Relaxed surfaces of CsBiSn (Pnma)

Miller indices refer to the conventional cell with roughly a = 10.6 Å, b = 8.2 Å, c = 13.6 Å. A slab's termination, or an adsorbate's site, needn't be the most stable one. Unless it was free, the lattice is the bulk crystal's, which may come from another functional.

A (001) slab (8 Bi, 8 Cs and 8 Sn atoms), relaxed in r2SCAN:
24
Lattice="8.2413 0 0 0 10.5226 0 0 0 28.0016" pbc="T T F"
Cs 2.06 5.712 8.284
Sn 4.729 8.632 8.53
Sn 7.633 8.632 8.53
Bi 6.181 6.096 9.143
Cs 6.181 1.667 9.696
Bi 2.06 2.142 10.21
Bi 6.181 8.337 11.144
Cs 2.06 8.758 11.68
Bi 2.06 4.442 12.246
Sn 0.604 1.896 12.795
Sn 3.516 1.896 12.795
Cs 6.181 4.927 13.199
Cs 6.181 10.188 14.803
Sn 0.604 7.157 15.207
Sn 3.516 7.157 15.207
Bi 2.06 9.703 15.755
Cs 2.06 3.497 16.321
Bi 6.181 3.075 16.858
Bi 2.06 7.403 17.792
Cs 6.181 6.929 18.305
Bi 6.181 0.835 18.859
Sn 4.729 3.371 19.472
Sn 7.633 3.371 19.472
Cs 2.06 0.451 19.718

A (102) slab (16 Bi, 16 Cs and 16 Sn atoms), relaxed in r2SCAN:
48
Lattice="8.2413 0 0 0 24.9129 0 0 0 27.8738" pbc="T T F"
Cs 2.06 5.182 8.381
Bi 2.06 9.034 9.234
Cs 2.06 23.259 9.418
Cs 2.06 12.978 9.475
Bi 6.181 22.417 9.517
Bi 6.181 19.42 10.057
Sn 0.59 2.03 10.227
Sn 3.531 2.03 10.227
Bi 6.181 13.12 10.285
Cs 2.06 18.535 10.687
Sn 4.737 15.606 11.073
Sn 7.625 15.606 11.073
Sn 0.583 7.464 11.276
Sn 3.537 7.464 11.276
Cs 6.181 4.598 11.84
Sn 4.729 21.316 11.878
Sn 7.633 21.316 11.878
Bi 2.06 3.848 12.114
Bi 2.06 9.887 12.185
Bi 2.06 0.783 12.487
Cs 6.181 0.137 12.764
Cs 6.181 9.918 12.968
Bi 6.181 14.018 13.156
Cs 2.06 13.942 13.896
Cs 6.181 18.106 13.978
Bi 2.06 18.029 14.717
Cs 2.06 22.13 14.906
Cs 2.06 6.998 15.11
Bi 6.181 6.352 15.387
Bi 6.181 22.161 15.688
Bi 6.181 3.287 15.759
Cs 2.06 2.537 16.034
Sn 0.609 10.732 15.995
Sn 3.512 10.732 15.995
Sn 4.704 24.584 16.598
Sn 7.658 24.584 16.598
Sn 0.616 16.442 16.801
Sn 3.504 16.442 16.801
Cs 6.181 13.513 17.187
Sn 4.71 5.104 17.646
Sn 7.651 5.104 17.646
Bi 2.06 18.928 17.588
Bi 2.06 12.627 17.817
Bi 2.06 9.631 18.356
Cs 6.181 19.07 18.398
Cs 6.181 8.789 18.456
Bi 6.181 23.014 18.64
Cs 6.181 1.953 19.493

A (210) slab (24 Bi, 24 Cs and 24 Sn atoms), relaxed in r2SCAN with the first 28 atoms held:
72
Lattice="13.3324 0 0 0 19.5551 0 0 0 30.3284" pbc="T T F"
Sn 4.502 2.331 12.625
Sn 2.164 12.108 12.625
Sn 11.168 0.5 13.269
Sn 8.831 10.278 13.269
Bi 7.081 3.441 13.604
Bi 12.917 13.218 13.604
Cs 2.478 8.211 13.789
Cs 4.189 17.988 13.789
Sn 4.502 4.796 14.198
Sn 2.164 14.573 14.198
Cs 1.009 2.71 14.748
Cs 5.657 12.488 14.748
Bi 11.739 7.585 14.77
Bi 8.259 17.363 14.77
Bi 5.073 2.192 15.559
Cs 7.676 7.067 15.581
Bi 1.593 11.97 15.559
Cs 12.323 16.845 15.581
Sn 11.168 4.982 16.13
Sn 8.831 14.759 16.13
Cs 9.144 1.567 16.539
Cs 10.855 11.344 16.539
Bi 0.415 6.337 16.725
Bi 6.251 16.114 16.725
Sn 4.502 9.277 17.059
Sn 2.164 19.055 17.059
Sn 11.168 7.447 17.704
Sn 8.831 17.224 17.704
Sn 2.411 5.273 8.241
Sn 4.255 15.05 8.241
Bi 13.111 6.281 9.076
Bi 6.887 16.059 9.076
Cs 2.27 1.46 9.315
Cs 4.396 11.238 9.315
Sn 2.269 7.749 9.768
Sn 4.397 17.527 9.768
Bi 11.758 0.479 10.333
Bi 8.241 10.257 10.333
Cs 5.665 5.671 10.374
Cs 1.002 15.448 10.374
Bi 1.698 5.16 11.184
Bi 4.969 14.937 11.184
Cs 12.35 9.648 11.271
Cs 7.649 19.426 11.271
Sn 8.81 7.737 11.796
Sn 11.189 17.514 11.796
Cs 11.031 4.407 12.028
Cs 8.968 14.185 12.028
Bi 6.247 9.181 12.321
Bi 0.42 18.958 12.321
Bi 12.913 0.597 18.007
Bi 7.086 10.374 18.007
Cs 4.365 5.371 18.3
Cs 2.302 15.148 18.3
Sn 2.143 2.041 18.533
Sn 4.523 11.818 18.533
Cs 5.683 0.129 19.057
Bi 8.364 4.618 19.144
Cs 0.983 9.907 19.057
Bi 11.635 14.395 19.144
Cs 12.331 4.107 19.954
Bi 5.091 9.298 19.995
Cs 7.668 13.884 19.954
Bi 1.575 19.076 19.995
Sn 8.935 2.028 20.561
Sn 11.064 11.806 20.561
Cs 8.936 8.317 21.013
Cs 11.062 18.095 21.013
Bi 6.445 3.496 21.252
Bi 0.221 13.274 21.252
Sn 9.078 4.505 22.087
Sn 10.921 14.282 22.087

A (100) slab (8 Bi, 8 Cs and 8 Sn atoms), relaxed in r2SCAN:
24
Lattice="8.2413 0 0 0 13.3324 0 0 0 26.2709" pbc="T T F"
Cs 2.06 4.06 8.33
Bi 6.181 4.878 8.61
Sn 0.605 11.175 9.682
Sn 3.515 11.175 9.682
Bi 2.06 0.44 9.846
Cs 6.181 0.871 10.077
Bi 6.181 7.103 10.607
Sn 4.735 4.555 11.215
Sn 7.627 4.555 11.215
Cs 2.06 7.817 11.421
Bi 2.06 11.897 12.222
Cs 6.181 10.8 12.802
Cs 2.06 2.532 13.468
Bi 6.181 1.435 14.049
Cs 6.181 5.515 14.85
Sn 0.615 8.778 15.056
Sn 3.506 8.778 15.056
Bi 2.06 6.229 15.664
Cs 2.06 12.462 16.194
Bi 6.181 12.892 16.425
Sn 4.726 2.158 16.589
Sn 7.636 2.158 16.589
Bi 2.06 8.454 17.661
Cs 6.181 9.273 17.941
